Relaxed surfaces of MoO3 (P21/c)

Miller indices refer to the conventional cell with roughly a = 7.2 Å, b = 7.6 Å, c = 10.5 Å, beta = 132.0°. A slab's termination, or an adsorbate's site, needn't be the most stable one. Unless it was free, the lattice is the bulk crystal's, which may come from another functional.

A (001) slab (16 Mo and 48 O atoms), relaxed in r2SCAN:
64
Lattice="7.1919 0 0 0 7.6202 0 0 0 30.2935" pbc="T T F"
O 5.297 3.852 7.108
O 2.199 7.308 7.087
Mo 5.557 4.078 8.74
Mo 1.972 7.324 8.738
O 0.121 0.174 8.786
O 0.225 3.658 8.811
O 5.717 5.828 8.907
O 2.156 1.836 9.032
O 1.789 5.617 9.159
O 5.423 1.983 9.297
O 3.718 3.997 9.326
O 3.821 7.454 9.27
Mo 5.605 0.251 9.539
Mo 1.942 3.507 9.531
O 1.728 0.01 11.137
O 5.847 4.107 11.136
O 5.863 0.034 11.211
O 1.684 3.454 11.216
Mo 5.594 4.124 12.83
Mo 1.998 7.351 12.806
O 3.795 0.273 12.919
O 3.808 3.543 12.884
O 2.247 5.627 12.9
O 5.889 1.999 13.109
O 5.318 5.807 13.205
O 1.763 1.819 13.412
O 0.22 4.084 13.405
O 0.198 7.352 13.418
Mo 5.606 0.32 13.487
Mo 2.011 3.541 13.508
O 5.348 3.802 15.119
O 2.293 7.304 15.112
O 5.357 0.317 15.182
O 2.303 3.818 15.175
Mo 5.64 4.08 16.785
Mo 2.045 7.301 16.807
O 0.261 0.268 16.876
O 0.239 3.536 16.888
O 5.888 5.801 16.881
O 2.333 1.813 17.088
O 1.762 5.621 17.184
O 5.403 1.994 17.393
O 3.842 4.078 17.409
O 3.856 7.347 17.375
Mo 5.652 0.27 17.488
Mo 2.057 3.496 17.463
O 5.966 4.166 19.078
O 1.787 7.586 19.082
O 1.803 3.513 19.158
O 5.923 7.61 19.157
Mo 5.709 4.113 20.762
Mo 2.045 7.369 20.754
O 3.829 0.166 21.023
O 3.933 3.623 20.967
O 2.228 5.637 20.996
O 5.862 2.003 21.135
O 5.495 5.784 21.261
O 1.933 1.792 21.386
O 0.234 3.963 21.482
O 0.338 7.446 21.508
Mo 5.679 0.297 21.555
Mo 2.094 3.542 21.553
O 5.451 0.312 23.207
O 2.353 3.769 23.185

A (001) slab (16 Mo and 48 O atoms), relaxed in r2SCAN with the first 32 atoms held:
64
Lattice="7.1919 0 0 0 7.6202 0 0 0 28.6422" pbc="T T F"
O 0.122 0.272 11.239
Mo 5.506 4.076 11.213
O 5.734 5.799 11.203
Mo 1.894 7.288 11.249
O 0.105 3.543 11.277
O 2.217 1.821 11.377
O 1.608 5.632 11.701
Mo 1.931 3.478 11.829
O 3.703 4.082 11.839
O 3.72 7.353 11.801
Mo 5.511 0.266 11.865
O 5.283 1.989 11.875
O 1.661 0.106 13.476
O 1.661 3.4 13.526
O 5.836 4.22 13.465
O 5.837 7.514 13.515
O 2.215 5.632 15.116
Mo 1.987 7.354 15.126
O 3.778 0.267 15.19
O 3.795 3.538 15.152
Mo 5.566 4.142 15.162
O 5.89 1.989 15.29
O 5.28 5.799 15.614
Mo 5.604 0.332 15.742
O 0.2 4.078 15.714
O 1.763 1.822 15.788
Mo 1.991 3.544 15.778
O 0.183 7.348 15.752
O 5.334 0.41 17.439
O 5.334 3.704 17.389
O 2.317 3.916 17.428
O 2.317 7.21 17.378
O 3.764 3.778 6.796
O 7.145 3.827 6.929
O 1.879 5.73 7.01
O 3.801 7.542 7.097
O 1.856 1.774 7.199
Mo 1.87 3.752 7.412
O 7.176 7.509 7.52
O 5.483 1.93 7.554
Mo 5.416 3.927 7.612
Mo 1.911 7.506 7.56
O 5.404 5.69 7.891
Mo 5.413 0.18 7.953
O 1.967 3.835 9.081
O 5.204 3.647 9.442
O 2.09 7.308 9.369
O 5.171 0.266 9.653
O 0.334 0.391 19.028
O 0.374 3.496 19.005
O 5.957 5.877 18.986
Mo 2.098 7.379 19.085
Mo 5.797 4.141 19.306
O 2.421 1.862 19.61
O 5.371 1.961 19.615
O 3.759 4.177 19.552
O 3.847 7.284 19.599
Mo 5.734 0.261 19.703
Mo 2.023 3.941 19.833
O 1.57 5.795 19.755
O 2.081 1.133 20.689
O 5.89 4.133 20.998
O 6.041 7.571 21.316
O 1.83 3.687 21.465

A (010) slab (16 Mo and 48 O atoms), relaxed in r2SCAN:
64
Lattice="7.1919 0 0 -0.1529 7.826 0 0 0 29.9876" pbc="T T F"
O 1.647 1.906 7.018
O 1.804 6.162 7.005
Mo 1.772 2.203 8.655
Mo 1.712 6.133 8.666
O 3.713 1.985 8.779
O 1.775 3.946 8.76
O 6.973 5.774 8.787
O 3.591 5.842 9.038
O 1.79 0.013 9.086
O 7.07 2.037 9.078
O 5.284 7.751 9.115
Mo 5.342 1.595 9.55
Mo 5.341 5.585 9.624
O 5.298 3.859 9.738
O 1.964 2.064 10.959
O 1.519 5.628 10.989
O 5.173 1.557 11.259
O 5.499 6.115 11.251
Mo 1.733 1.701 12.636
O 1.356 7.816 12.641
Mo 1.683 5.586 12.704
O 7.129 2.22 12.83
O 3.478 6.171 12.865
O 1.973 3.912 13.042
O 5.037 3.95 12.985
O 3.527 1.71 13.25
O 7.076 5.639 13.253
Mo 5.313 2.289 13.375
O 5.657 0.043 13.533
Mo 5.263 6.163 13.463
O 1.508 1.801 14.876
O 1.836 6.211 14.902
O 5.508 2.298 15.086
O 5.027 5.714 15.112
Mo 1.743 2.25 16.525
O 1.985 3.956 16.454
Mo 1.641 6.202 16.613
O 3.556 1.726 16.735
O 7.046 5.623 16.738
O 5.493 7.825 16.946
O 1.518 0.037 17.003
O -0.041 2.258 17.123
O 3.456 6.133 17.158
Mo 5.356 1.673 17.283
O 5.028 3.903 17.346
Mo 5.252 5.614 17.351
O 1.98 2.202 18.737
O 1.501 5.47 18.728
O 5.191 1.715 18.999
O 5.484 5.977 19.029
O 1.625 7.772 20.25
Mo 1.822 1.672 20.364
Mo 1.669 5.508 20.438
O 0.071 1.929 20.949
O 1.765 3.838 20.873
O 5.31 3.926 20.902
O 3.397 5.95 20.91
O 5.447 0.033 21.228
O 3.454 1.861 21.2
O 0.04 5.898 21.208
Mo 5.385 2.22 21.321
Mo 5.292 6.116 21.333
O 5.476 2.249 22.983
O 5.167 5.819 22.97

A (10-2) slab (16 Mo and 48 O atoms), relaxed in r2SCAN with the first 32 atoms held:
64
Lattice="7.6202 0 0 0 10.7328 0 0 0 28.1546" pbc="T T F"
Mo 7.354 2.444 11.677
Mo 4.076 7.81 11.677
O 5.632 2.593 11.85
O 5.799 7.959 11.85
O 3.4 1.055 12.534
O 0.41 6.421 12.534
O 0.106 1.018 12.568
O 3.704 6.385 12.568
O 0.267 3.716 12.939
O 3.543 9.083 12.939
O 3.538 3.7 12.977
O 0.272 9.067 12.977
O 5.799 5.053 13.745
O 5.632 10.42 13.745
Mo 3.478 0.002 13.892
Mo 0.332 5.368 13.892
Mo 4.142 4.92 14.263
Mo 7.288 10.286 14.263
O 1.989 5.235 14.41
O 1.821 10.601 14.41
O 4.082 1.221 15.178
O 7.353 1.205 15.216
O 4.078 6.572 15.216
O 7.348 6.588 15.178
O 4.22 3.867 15.62
O 7.514 3.903 15.586
O 7.21 9.233 15.62
O 3.916 9.27 15.586
O 1.989 2.329 16.305
O 1.822 7.695 16.305
Mo 0.266 2.478 16.478
Mo 3.544 7.844 16.478
O 0.496 0.203 7.544
O 3.572 10.502 7.643
O 5.842 0.03 9.017
Mo 0.318 0.265 9.201
Mo 4.099 10.627 9.223
O 1.979 0.158 9.769
O 7.409 1.963 9.847
O 3.987 1.658 9.954
O 7.35 6.746 10.092
O 4.051 8.965 10.064
O 7.557 9.392 10.152
O 3.943 4.377 10.355
O 2.066 7.759 10.993
O 1.755 2.931 11.062
Mo 3.509 2.988 11.192
Mo 0.313 7.913 11.156
Mo 4.111 1.934 16.963
Mo 7.308 7.741 16.998
O 5.866 1.991 17.093
O 5.554 7.895 17.162
O 3.677 0.544 17.799
O 0.063 6.262 18.003
O 3.569 6.689 18.091
O 0.27 8.908 18.063
O 3.633 3.264 18.2
O 0.211 2.959 18.308
O 5.641 4.764 18.386
Mo 3.521 5.027 18.931
Mo 7.302 4.657 18.954
O 1.778 4.891 19.138
O 4.049 5.153 20.512
O 7.125 4.719 20.611
